Relaxed surfaces of ZnBeSe2 (Pmn21)

Miller indices refer to the conventional cell with roughly a = 3.8 Å, b = 39.6 Å, c = 6.2 Å. A slab's termination, or an adsorbate's site, needn't be the most stable one. Unless it was free, the lattice is the bulk crystal's, which may come from another functional.

A (010) slab (12 Be, 24 Se and 12 Zn atoms), relaxed in r2SCAN with the first 36 atoms held:
48
Lattice="3.8031 0 0 0 6.2814 0 0 0 51.7292" pbc="T T F"
Zn 0 3.136 11.864
Se 0 0.732 12.078
Se 0 4.048 14.116
Be 0 6.27 14.188
Se 1.902 0.686 15.236
Zn 1.902 3.136 15.31
Be 1.902 0.042 17.388
Se 1.902 4.033 17.586
Se 0 0.89 18.341
Be 0 3.183 18.527
Zn 0 0.007 20.632
Se 0 3.828 20.666
Be 1.902 3.158 21.728
Se 1.902 0.907 21.856
Se 1.902 4.048 23.769
Be 1.902 0.017 23.9
Se 0 0.687 24.965
Zn 0 3.146 24.989
Be 0 0.04 27.107
Se 0 4.028 27.277
Se 1.902 0.888 28.056
Be 1.902 3.18 28.226
Zn 1.902 0.006 30.344
Se 1.902 3.828 30.368
Be 0 3.158 31.432
Se 0 0.908 31.563
Se 0 4.048 33.477
Be 0 0.018 33.605
Se 1.902 0.688 34.666
Zn 1.902 3.148 34.7
Be 1.902 0.043 36.806
Se 1.902 4.031 36.992
Se 0 0.892 37.747
Be 0 3.183 37.945
Zn 0 6.276 40.023
Se 0 3.827 40.097
Se 0 3.746 6.764
Zn 0 5.846 7.71
Zn 1.902 3.182 8.127
Se 1.902 0.744 8.491
Se 1.902 3.84 10.541
Zn 1.902 6.228 10.822
Be 1.902 3.114 41.117
Se 1.902 0.888 41.253
Se 1.902 3.897 43.222
Zn 1.902 0.071 43.609
Zn 0 2.719 44.032
Se 0 0.619 44.988

A (100) slab (36 Be, 72 Se and 36 Zn atoms), relaxed in r2SCAN:
144
Lattice="6.2814 0 0 0 39.9109 0 0 0 23.4477" pbc="T T F"
Se 0.68 0.559 6.541
Se 3.822 3.025 6.529
Se 0.963 33.389 6.699
Se 3.829 35.631 6.663
Se 0.973 14.064 6.893
Se 4.114 16.022 6.88
Se 3.806 22.628 6.947
Se 0.667 27.043 6.927
Se 0.664 7.481 6.971
Se 4.103 29.443 7.049
Se 4.105 9.912 7.063
Se 0.957 20.241 7.064
Zn 2.913 0.945 7.189
Zn 6.049 2.645 7.203
Zn 6.098 35.378 7.253
Zn 2.942 7.891 7.427
Zn 6.093 22.28 7.416
Zn 2.951 27.406 7.403
Be 2.936 33.827 7.408
Be 3.014 14.304 7.539
Be 6.154 15.789 7.534
Be 6.109 9.346 7.608
Be 2.974 20.766 7.591
Be 6.118 28.903 7.572
Zn 3.172 4.028 8.629
Zn 3.169 36.861 8.644
Zn 0.02 39.393 8.597
Se 0.743 4.236 8.74
Se 0.744 37.035 8.729
Se 3.876 39.243 8.7
Se 4.071 6.298 8.818
Be 0.026 6.401 8.812
Zn 0.086 12.931 8.849
Zn 3.224 17.167 8.827
Be 3.196 23.703 8.8
Se 0.937 23.91 8.781
Se 4.077 25.782 8.778
Be 0.055 25.985 8.791
Zn 0.071 32.47 8.752
Be 3.266 10.749 8.936
Be 0.119 19.366 8.918
Be 3.264 30.336 8.895
Se 3.875 32.53 8.929
Se 0.942 10.617 9
Se 3.887 12.918 9.005
Se 0.745 17.193 8.985
Se 4.081 19.476 8.969
Se 0.945 30.18 8.957
Zn 3.163 0.494 10.744
Se 0.742 0.626 10.67
Se 3.889 2.831 10.664
Zn 0.031 2.978 10.731
Zn 0.06 22.673 10.729
Se 3.871 22.661 10.725
Se 0.731 27.028 10.715
Zn 3.202 27.034 10.72
Se 0.942 33.634 10.737
Se 3.892 35.728 10.732
Se 0.721 7.394 10.771
Zn 3.182 7.452 10.796
Be 0.089 9.585 10.84
Se 4.077 9.757 10.809
Se 0.957 14.099 10.839
Se 4.097 16.021 10.83
Se 0.934 20.36 10.787
Be 3.229 20.495 10.811
Be 0.092 29.19 10.8
Se 4.077 29.353 10.771
Be 3.177 33.596 10.809
Zn 0.036 35.901 10.787
Be 3.213 13.976 10.888
Be 0.072 16.147 10.879
Be 0.036 6.315 12.639
Be 3.233 10.721 12.648
Be 0.089 19.416 12.637
Be 3.213 23.764 12.568
Se 0.956 23.89 12.618
Se 4.097 25.812 12.609
Be 0.073 25.934 12.56
Se 0.936 30.153 12.639
Be 3.23 30.326 12.608
Zn 3.177 4.01 12.661
Se 0.751 4.183 12.716
Se 4.082 6.277 12.711
Se 0.937 10.557 12.677
Zn 0.061 12.877 12.728
Se 3.871 12.883 12.732
Se 0.73 17.25 12.722
Zn 3.201 17.237 12.719
Se 4.074 19.55 12.661
Zn 0.042 32.459 12.652
Se 3.862 32.517 12.676
Zn 3.172 36.933 12.716
Zn 0.022 39.417 12.703
Se 0.749 37.08 12.784
Se 3.883 39.285 12.777
Se 0.746 26.993 14.443
Se 4.083 29.294 14.448
Se 0.734 7.381 14.519
Se 4.085 9.731 14.491
Se 0.94 20.435 14.478
Be 3.26 20.545 14.53
Se 3.885 22.718 14.463
Be 0.125 29.162 14.511
Be 0.124 9.575 14.552
Be 0.055 16.208 14.647
Zn 0.083 22.744 14.621
Zn 3.227 26.98 14.599
Be 3.167 33.51 14.636
Se 0.93 33.613 14.63
Se 0.736 0.668 14.748
Se 3.884 2.876 14.718
Zn 3.212 7.441 14.696
Be 3.196 13.926 14.657
Se 0.936 14.129 14.67
Se 4.077 16.001 14.666
Se 3.883 35.675 14.708
Zn 0.028 3.05 14.804
Zn 0.032 35.883 14.818
Zn 3.161 0.518 14.85
Be 2.968 30.565 15.84
Be 2.978 11.008 15.876
Be 6.115 19.145 15.856
Be 3.013 24.122 15.913
Be 6.155 25.606 15.909
Be 6.077 6.084 16.04
Zn 6.092 12.505 16.044
Zn 2.953 17.631 16.032
Zn 6.083 32.02 16.021
Zn 2.958 4.532 16.195
Zn 2.909 37.266 16.245
Zn 6.053 38.966 16.258
Se 0.962 10.468 16.399
Se 4.098 19.67 16.384
Se 0.965 29.999 16.385
Se 3.807 12.868 16.521
Se 0.665 17.283 16.5
Se 3.805 32.43 16.477
Se 0.973 23.889 16.567
Se 4.114 25.847 16.555
Se 4.104 6.522 16.748
Se 0.688 4.28 16.785
Se 0.681 36.886 16.919
Se 3.821 39.352 16.906

A (010) slab (12 Be, 24 Se and 12 Zn atoms), relaxed in r2SCAN with the first 36 atoms held:
48
Lattice="3.8031 0 0 0 6.2814 0 0 0 51.8129" pbc="T T F"
Zn 1.902 3.12 11.878
Se 1.902 0.726 12.078
Se 1.902 3.868 14.2
Zn 1.902 6.263 14.411
Zn 0 3.136 15.491
Se 0 0.732 15.705
Se 0 4.048 17.743
Be 0 6.27 17.814
Se 1.902 0.686 18.863
Zn 1.902 3.136 18.936
Be 1.902 0.042 21.015
Se 1.902 4.033 21.212
Se 0 0.89 21.968
Be 0 3.183 22.153
Zn 0 0.007 24.259
Se 0 3.828 24.293
Be 1.902 3.158 25.354
Se 1.902 0.907 25.483
Se 1.902 4.048 27.396
Be 1.902 0.017 27.527
Se 0 0.687 28.592
Zn 0 3.146 28.615
Be 0 0.04 30.734
Se 0 4.028 30.903
Se 1.902 0.888 31.683
Be 1.902 3.18 31.852
Zn 1.902 0.006 33.97
Se 1.902 3.828 33.994
Be 0 3.158 35.059
Se 0 0.908 35.19
Se 0 4.048 37.103
Be 0 0.018 37.232
Se 1.902 0.688 38.293
Zn 1.902 3.148 38.327
Be 1.902 0.043 40.433
Se 1.902 4.031 40.618
Se 1.902 3.741 6.791
Zn 1.902 5.848 7.719
Zn 0 3.182 8.156
Se 0 0.744 8.498
Se 0 3.841 10.572
Zn 0 6.229 10.828
Se 0 0.877 41.39
Be 0 3.166 41.538
Se 0 3.821 43.721
Zn 0 0.099 43.756
Be 1.902 2.799 44.265
Se 1.902 0.847 45.024

A (110) slab (36 Be, 72 Se and 36 Zn atoms), relaxed in r2SCAN:
144
Lattice="6.2814 0 0 0 40.0917 0 0 0 25.2782" pbc="T T F"
Se 0.954 30.28 6.94
Se 3.806 32.712 7.11
Se 0.68 37.204 7.149
Se 0.959 14.104 7.364
Se 3.82 39.657 7.423
Se 4.109 16.054 7.511
Be 2.944 30.799 7.537
Zn 6.085 32.25 7.522
Zn 2.908 37.511 7.855
Be 2.99 14.302 8.022
Se 0.956 20.247 8.018
Zn 6.051 39.201 8.029
Se 0.691 4.369 8.084
Be 6.148 15.767 8.149
Se 3.806 22.636 8.085
Se 4.109 6.59 8.358
Se 0.642 27.04 8.421
Zn 6.095 22.255 8.526
Be 2.973 20.73 8.582
Zn 2.962 4.551 8.692
Be 0.173 29.178 8.713
Se 4.085 29.392 8.777
Zn 2.908 27.296 8.905
Be 6.082 6.084 9.018
Be 3.163 33.6 9.048
Se 0.953 10.458 9.109
Se 0.927 33.703 9.063
Zn 0.029 35.978 9.128
Zn 0.163 12.736 9.215
Se 3.88 35.759 9.206
Se 3.916 12.797 9.343
Zn 3.22 17.047 9.538
Zn 3.159 0.405 9.586
Se 0.734 0.542 9.71
Be 2.948 10.88 9.674
Se 0.743 17.059 9.698
Be 0.119 19.231 9.798
Zn 0.029 2.919 9.91
Se 4.08 19.336 9.855
Se 3.885 2.735 9.97
Be 3.191 23.562 10.015
Se 0.935 23.779 10.011
Se 4.081 25.639 10.16
Be 0.06 25.862 10.189
Zn 3.212 7.286 10.494
Se 0.735 7.216 10.67
Se 0.938 30.056 10.673
Be 3.228 30.241 10.725
Be 0.127 9.416 10.871
Zn 0.045 32.346 10.907
Se 3.864 32.41 10.89
Se 4.089 9.546 10.951
Be 3.217 13.712 11.344
Se 0.963 13.828 11.297
Zn 3.171 36.784 11.325
Se 0.747 36.94 11.283
Se 4.101 15.744 11.443
Be 0.078 15.864 11.502
Se 3.881 39.131 11.522
Zn 0.02 39.255 11.617
Se 0.934 20.075 11.739
Be 3.229 20.207 11.77
Zn 0.062 22.388 11.851
Se 3.873 22.373 11.851
Zn 3.177 3.64 12.137
Se 0.751 3.817 12.107
Se 0.736 26.728 12.184
Zn 3.207 26.731 12.196
Se 4.083 5.899 12.332
Be 0.036 5.93 12.41
Be 0.095 28.881 12.376
Se 4.081 29.039 12.42
Se 0.94 10.151 12.859
Be 3.235 10.309 12.902
Se 0.942 33.291 12.946
Be 3.177 33.26 12.868
Zn 0.067 12.458 13.082
Se 3.877 12.462 13.094
Zn 0.036 35.55 13.141
Se 3.891 35.373 13.172
Se 0.732 16.817 13.427
Zn 3.203 16.801 13.428
Be 0.089 18.983 13.508
Se 4.074 19.115 13.539
Zn 3.16 40.027 13.662
Se 0.74 0.059 13.757
Be 3.219 23.326 13.776
Se 0.961 23.445 13.835
Be 0.077 25.478 13.935
Se 3.887 2.25 13.996
Zn 0.03 2.406 13.953
Se 4.103 25.362 13.981
Se 0.949 29.644 14.327
Se 0.723 6.78 14.388
Zn 3.186 6.844 14.371
Be 3.268 29.774 14.408
Be 0.088 8.949 14.554
Se 4.078 9.134 14.605
Se 3.876 31.974 14.609
Zn 0.071 31.904 14.784
Be 3.201 13.327 15.09
Se 0.94 13.551 15.118
Se 4.076 15.411 15.267
Be 0.051 15.628 15.263
Se 0.745 36.455 15.308
Se 0.94 19.854 15.423
Zn 3.17 36.271 15.369
Be 3.26 19.959 15.48
Se 3.884 22.131 15.58
Be 6.089 28.31 15.604
Se 3.875 38.647 15.569
Zn 0.08 22.143 15.74
Zn 0.018 38.785 15.692
Se 0.775 26.392 15.935
Se 0.74 3.431 16.072
Zn 3.303 26.454 16.064
Zn 3.17 3.212 16.15
Se 4.068 5.487 16.215
Be 0.022 5.59 16.23
Se 4.094 28.732 16.169
Be 2.941 33.106 16.26
Zn 6.049 11.894 16.373
Se 0.944 9.797 16.501
Be 3.314 10.012 16.566
Zn 6.102 34.639 16.587
Be 6.114 18.459 16.696
Zn 2.954 16.935 16.752
Se 3.783 12.15 16.857
Se 0.968 32.599 16.92
Be 3.007 23.422 17.13
Se 0.666 16.554 17.193
Se 3.832 34.821 17.194
Zn 2.91 40.081 17.249
Se 4.096 18.942 17.26
Be 6.131 24.888 17.256
Zn 6.049 1.678 17.424
Be 6.085 8.391 17.741
Zn 2.944 6.94 17.757
Se 0.969 23.136 17.767
Se 4.1 25.085 17.914
Se 0.679 39.625 17.855
Se 3.821 1.986 18.129
Se 0.666 6.478 18.168
Se 4.095 8.91 18.339
